Relaxed structures: In0.125Ga0.875P0.75Sb0.25/In0.5Ga0.5P on AlAs(001)

Each layer is strained to the substrate's lattice, and an alloy is one quasirandom cell.

A superlattice of the two layers (Ga32In16P43Sb5), relaxed in r2SCAN:
96
Lattice="8.0115 0 0 0 8.0115 0 0 0 33.878" pbc="T T T"
Ga 7.974 8.01 0.731
Ga 4.035 4.047 0.812
Ga 7.966 4.005 0.757
In 4.014 7.969 0.754
P 1.972 4.097 2.052
P 1.877 7.924 2.111
P 6.106 0.023 2.17
P 6.024 3.987 2.17
Ga 6.127 6.03 3.424
In 2.005 2.022 3.54
Ga 6.023 1.98 3.538
Ga 1.845 5.994 3.455
P 7.907 1.99 4.938
Sb 4.008 6.027 4.914
P 7.971 6.022 4.874
P 4.122 1.972 4.995
Ga 7.89 4.014 6.152
Ga 7.986 0 6.267
Ga 4.183 3.886 6.369
Ga 4.023 0.106 6.469
P 1.92 0.032 7.697
P 6.085 0.013 7.712
Sb 1.944 3.989 7.689
P 6.126 3.993 7.703
Ga 6.181 2.001 9.05
Ga 6.167 6.01 9.014
Ga 1.838 6.15 9.129
Ga 1.817 1.875 9.166
Sb 4.025 2.026 10.513
Sb 4.038 5.985 10.48
P 7.974 1.968 10.592
P 7.968 6.042 10.566
Ga 7.996 3.995 11.895
Ga 7.954 0.008 11.965
Ga 4.016 4.023 12.126
In 4.053 7.991 12.29
P 1.942 4.057 13.297
P 6.066 3.982 13.372
P 1.81 7.943 13.436
P 6.203 0.023 13.571
Ga 1.825 5.958 14.698
Ga 6.178 5.953 14.726
In 1.97 2.037 14.866
Ga 6.068 2.055 14.854
Sb 3.998 6.008 16.13
P 0.003 5.885 16.179
P 4.127 2.006 16.268
P 7.908 2.112 16.305
Ga 7.981 4.03 17.644
In 7.982 7.973 17.643
Ga 4.055 0.091 17.674
Ga 4.043 3.917 17.663
P 2.004 3.981 18.903
P 2.116 0.032 19.005
P 6.011 4.085 19.015
P 5.91 7.926 19.124
In 2.025 2.044 20.521
In 5.998 2.036 20.523
In 2.055 5.976 20.459
Ga 5.96 5.968 20.466
P 7.907 6.006 21.812
P 0.007 1.998 22.005
P 4.116 5.902 21.951
P 4.011 2.116 22.082
Ga 4.048 4.049 23.431
In 7.979 4.061 23.434
In 7.969 7.95 23.438
In 4.042 7.977 23.427
P 2.117 4.121 24.795
P 5.9 4.017 24.908
P 2.006 7.897 24.909
P 5.999 0.002 25.022
In 2.043 2.036 26.255
Ga 5.965 2.041 26.275
Ga 2.048 5.973 26.255
Ga 5.97 5.983 26.267
P 0.001 5.907 27.502
P 7.905 2.111 27.606
P 4.01 6.008 27.638
P 4.111 2 27.745
Ga 7.972 4.045 28.945
Ga 4.036 4.042 28.999
Ga 4.044 7.971 29.02
In 7.978 7.98 28.97
P 1.977 4.015 30.212
P 6.027 4.114 30.335
P 2.094 8.01 30.344
P 5.921 7.899 30.46
In 5.995 2.041 31.811
In 2.003 2.055 31.8
In 1.986 5.964 31.818
Ga 6.011 5.962 31.822
P 4.105 5.88 33.211
P 8.008 2.009 33.335
P 3.993 2.127 33.335
P 7.898 5.999 33.278
